Relaxed crystal structures

Cu2MgTiO4 (C2/m), relaxed in HSE06:
{"group": "C2/m", "cell": {"a": 11.506, "b": 3.035, "c": 5.286, "beta": 99.12}, "sites": [["Ti", "2a", 0, 0, 0], ["Mg", "2d", 0, 0.5, 0.5], ["Cu", "4i", 0.2473, 0, 0.7653], ["O", "4i", 0.0862, 0, 0.7169], ["O", "4i", 0.5901, 0, 0.1811]]}

MgAu2TiO4 (C2/m), relaxed in HSE06:
{"group": "C2/m", "cell": {"a": 12.296, "b": 3.062, "c": 5.332, "beta": 98.41}, "sites": [["Ti", "2a", 0, 0, 0], ["Mg", "2d", 0, 0.5, 0.5], ["Au", "4i", 0.2469, 0, 0.7542], ["O", "4i", 0.0791, 0, 0.7133], ["O", "4i", 0.583, 0, 0.1776]]}

CaCu2TiO4 (C2/c), relaxed in HSE06:
{"group": "C2/c", "cell": {"a": 11.925, "b": 6.623, "c": 5.516, "beta": 106.88}, "sites": [["Ti", "4e", 0, 0.1275, 0.25], ["Ca", "4e", 0, 0.6286, 0.25], ["Cu", "8f", 0.2469, 0.1325, 0.7221], ["O", "8f", 0.0873, 0.0985, 0.6151], ["O", "8f", 0.0947, 0.6669, 0.6792]]}

CaAg2TiO4 (C2/c), relaxed in HSE06:
{"group": "C2/c", "cell": {"a": 12.874, "b": 6.609, "c": 5.505, "beta": 105.7}, "sites": [["Ti", "4e", 0, 0.1271, 0.25], ["Ca", "4e", 0, 0.6285, 0.25], ["Ag", "8f", 0.247, 0.1303, 0.733], ["O", "8f", 0.0804, 0.0983, 0.6121], ["O", "8f", 0.0876, 0.6667, 0.6752]]}

NaAg3Ti2O6 (C2/m), relaxed in HSE06:
{"group": "C2/m", "cell": {"a": 5.372, "b": 9.288, "c": 6.475, "beta": 106.04}, "sites": [["Na", "2a", 0, 0, 0], ["Ti", "4g", 0, 0.3333, 0], ["Ag", "2d", 0, 0.5, 0.5], ["Ag", "4h", 0, 0.1731, 0.5], ["O", "4i", 0.4465, 0, 0.1698], ["O", "8j", 0.8622, 0.1929, 0.1678]]}

SrAu2TiO4 (C2/c), relaxed in HSE06:
{"group": "C2/c", "cell": {"a": 12.558, "b": 7.01, "c": 5.695, "beta": 105.62}, "sites": [["Ti", "4e", 0, 0.1204, 0.25], ["Sr", "4e", 0, 0.6298, 0.25], ["Au", "8f", 0.2462, 0.1349, 0.7212], ["O", "8f", 0.0811, 0.0889, 0.6052], ["O", "8f", 0.0901, 0.6843, 0.6867]]}

CaCu2TiO4 (P2/c), relaxed in HSE06:
{"group": "P2/c", "cell": {"a": 6.017, "b": 6.66, "c": 5.506, "beta": 108.17}, "sites": [["Ti", "2e", 0, 0.126, 0.25], ["Ca", "2e", 0, 0.6286, 0.25], ["Cu", "2f", 0.5, 0.9026, 0.25], ["Cu", "2f", 0.5, 0.3265, 0.25], ["O", "4g", 0.177, 0.0976, 0.6209], ["O", "4g", 0.1853, 0.6674, 0.6821]]}

Ba3TiO5 (P4/ncc), relaxed in HSE06:
{"group": "P4/ncc", "origin": 2, "cell": {"a": 7.433, "c": 11.829}, "sites": [["Ba", "4c", 0.25, 0.25, -0.0041], ["Ba", "8f", 0.9402, 0.0598, 0.25], ["Ti", "4b", 0.75, 0.25, 0], ["O", "4c", 0.25, 0.25, 0.212], ["O", "16g", 0.8482, 0.4155, 0.0936]]}

SrCu2TiO4 (P-1), relaxed in HSE06:
{"group": "P-1", "cell": {"a": 6.04, "b": 7.028, "c": 5.614, "alpha": 89.97, "beta": 108.52, "gamma": 89.69}, "sites": [["Ti", "2i", 0.0153, 0.1189, 0.2547], ["Sr", "2i", 0.0263, 0.6287, 0.257], ["Cu", "2i", 0.5032, 0.9111, 0.2464], ["Cu", "2i", 0.5061, 0.3055, 0.2302], ["O", "2i", 0.1746, 0.094, 0.6163], ["O", "2i", 0.8199, 0.0863, 0.8809], ["O", "2i", 0.1826, 0.6814, 0.7087], ["O", "2i", 0.8028, 0.6871, 0.8124]]}
